Relaxed surfaces of SrBeGeO4 (P63)

Miller indices refer to the conventional cell with roughly a = 8.6 Å, c = 8.3 Å. A slab's termination, or an adsorbate's site, needn't be the most stable one. Unless it was free, the lattice is the bulk crystal's, which may come from another functional.

A (11-20) slab (18 Be, 18 Ge, 72 O and 18 Sr atoms), relaxed in r2SCAN with the first 42 atoms held:
126
Lattice="8.307 0 0 0 14.9292 0 0 0 27.6241" pbc="T T F"
O 2.061 4.774 12.01
Ge 3.728 4.911 12.533
Be 0.502 4.977 12.501
Ge 3.728 0.128 12.641
Be 0.502 0.122 12.713
O 0.335 6.575 12.71
O 4.489 8.323 12.728
Be 0.502 9.83 12.712
O 0.221 11.437 12.746
O 2.061 0.649 12.783
O 7.936 1.533 12.751
O 4.375 3.321 12.846
Ge 3.728 9.89 12.753
O 3.783 13.302 12.805
O 2.061 9.506 13.133
O 6.215 12.888 13.588
O 0.221 4.144 13.875
O 6.215 6.816 13.937
O 7.936 9.092 13.916
O 4.489 0.89 14.011
O 3.783 5.931 13.97
Be 4.655 7.342 14.007
O 4.375 10.957 13.974
Ge 7.881 12.503 13.967
Be 4.655 12.564 14.008
O 0.335 14.071 13.993
Ge 7.881 7.337 14.08
Be 4.655 2.488 14.22
Ge 7.881 2.553 14.188
O 6.215 2.69 14.711
O 4.375 8.116 15.416
Sr 2.148 0 15.515
Sr 6.301 0 15.515
O 0.335 1.748 15.534
O 3.783 3.161 15.461
Sr 1.931 4.976 15.515
Sr 5.783 4.976 15.515
Sr 1.63 9.953 15.515
Sr 6.085 9.953 15.515
O 4.489 13.181 15.497
O 0.221 6.813 15.614
O 7.936 11.768 15.57
O 2.022 7.939 7.7
O 1.942 11.722 8.318
O 4.59 0.789 8.406
O 0.109 3.937 8.395
O 3.873 5.723 8.44
Ge 3.412 7.328 8.43
Be 0.684 7.725 8.485
O 7.958 8.836 8.51
O 0.395 13.902 8.515
O 4.73 10.82 8.603
Ge 3.563 12.024 8.641
Be 0.574 12.413 8.627
Be 0.577 2.556 8.691
Ge 3.801 2.214 8.798
O 2.115 2.263 8.847
O 6.335 5.683 9.417
O 4.656 3.477 9.546
O 8.067 1.607 9.625
Be 4.848 5.138 9.59
Ge 7.961 5.103 9.571
O 0.669 6.562 9.553
O 4.094 8.315 9.671
O 8.049 11.613 9.668
O 3.861 13.353 9.683
Be 4.737 14.789 9.725
Ge 7.918 14.781 9.771
Be 4.672 9.822 9.912
Ge 7.783 9.877 9.855
O 6.239 14.42 10.049
O 6.152 9.792 10.537
O 4.182 0.753 11.045
O 3.782 10.622 11.137
Sr 5.946 12.274 11.148
Sr 6.181 2.451 11.204
O 7.997 4.34 11.21
O 4.463 5.685 11.158
Sr 6.281 7.373 11.223
O 0.417 9.255 11.21
Sr 1.63 2.493 11.336
Sr 1.892 12.441 11.299
O 0.323 14.293 11.311
Sr 2.176 7.435 11.415
O 2.171 12.004 16.809
Ge 3.702 7.569 16.901
Be 0.14 12.457 16.905
Be 0.654 2.283 17.044
O 3.826 5.83 16.989
Ge 3.884 12.423 16.963
O 0.076 14.013 16.956
Ge 3.738 2.423 17.077
Be 0.491 7.532 17.101
O 2.056 8.112 17.119
O 4.918 1.132 17.235
O 0.684 3.887 17.174
O 7.926 8.968 17.165
O 2.181 1.651 17.309
O 4.938 11.064 17.361
O 6.443 4.915 17.967
O 4.582 8.439 18.121
O 8.059 1.609 18.207
O 7.993 11.722 18.23
O 3.955 13.536 18.333
O 3.863 3.599 18.385
Ge 8.165 4.809 18.427
O 0.312 6.553 18.389
Be 3.959 5.174 18.47
Ge 8.015 14.802 18.515
Be 4.766 9.957 18.649
Ge 7.876 9.979 18.628
Be 4.74 0.122 18.653
O 6.34 14.483 18.918
Sr 6.044 2.617 19.335
Sr 6.187 7.068 19.315
O 6.302 9.807 19.377
Sr 1.934 12.114 19.458
O 4.044 6.114 19.638
Sr 5.739 12.257 19.605
Sr 2.588 8.191 19.725
O 3.779 10.548 19.695
O 4.202 1.011 19.787
Sr 2.004 1.822 19.771
O 0.82 9.774 19.79
O 0.86 14.416 19.752
O 8.241 3.999 19.953
